Relaxed point defects in Gd2Mo3O12 (P-421m)

Each is one defect in a periodic cell, named by the atoms that it adds and removes. Nearby atoms may have rearranged, and its site needn't be the most stable one. Unless it was free, the lattice is the bulk crystal's, which may come from another functional.

One interstitial Li atom (Gd8LiMo12O48, net moment 0.9 μB), relaxed in r2SCAN with the lattice free:
69
Lattice="-7.3467 -7.329 -0.0006 -7.3312 7.3135 -0.0004 0.0224 21.964 -10.7256" pbc="T T T"
Li -7.301 25.615 -10.391
O -14.39 20.255 -9.892
O -7.54 23.635 -9.891
O -2.077 18.173 -9.763
O -12.525 18.401 -9.763
O -9.659 17.83 -9.748
O -4.945 18.744 -9.744
O -7.644 15.798 -9.608
O -6.962 20.776 -9.612
Gd -5.857 12.285 -7.865
Gd -8.685 16.865 -7.892
Gd -1.408 16.968 -7.87
Gd -5.925 19.713 -7.89
O -3.641 12.924 -7.688
O -3.634 16.325 -7.696
O -12.564 14.618 -7.556
O -5.997 14.55 -7.6
O -1.272 14.716 -7.596
O -9.386 14.624 -7.548
O -6.323 17.381 -7.476
O -8.276 19.183 -7.481
O -6.444 9.943 -7.365
O -8.173 11.988 -7.368
O -11.004 12.172 -7.368
O -10.948 17.067 -7.369
Mo -2.038 13.23 -7.003
Mo -5.232 16.028 -7.006
Mo -9.555 13.023 -6.842
Mo -12.396 16.215 -6.844
O -8.877 9.733 -5.568
O -5.746 12.204 -5.568
O -13.406 12.58 -5.568
O -8.536 16.666 -5.567
O -5.14 15.899 -5.256
O -9.458 6.04 -5.249
O -4.995 8.783 -5.095
O -9.625 13.136 -5.093
Mo -8.868 2.169 -3.845
Mo -5.764 5.12 -3.844
Mo -8.783 9.443 -3.832
Mo -5.838 12.492 -3.829
O -4.967 3.59 -3.506
O -9.667 3.696 -3.505
O -11.868 6.306 -3.375
O -10.096 8.303 -3.37
O -7.285 8.621 -3.407
O -7.334 13.321 -3.403
O -4.627 6.402 -3.287
O -2.659 8.217 -3.292
O -7.339 2.016 -2.976
O -7.294 5.273 -2.979
Gd -9.557 5.981 -2.956
O -8.985 10.974 -2.988
O -5.628 10.958 -2.99
Gd -5.079 1.309 -2.949
Gd -2.28 5.909 -2.776
Gd -5.006 8.711 -2.776
O -5.953 0.241 -1.115
O -4.03 2.223 -1.132
O -10.603 5.063 -1.133
O -8.68 7.045 -1.115
O -8.727 -0.325 -0.97
O -11.204 2.294 -0.994
O -3.429 4.993 -0.996
O -5.909 7.619 -0.971
Mo -7.312 0.111 -0.019
Mo -3.727 3.552 -0.032
Mo -10.907 3.737 -0.031
Mo -7.322 7.179 -0.019
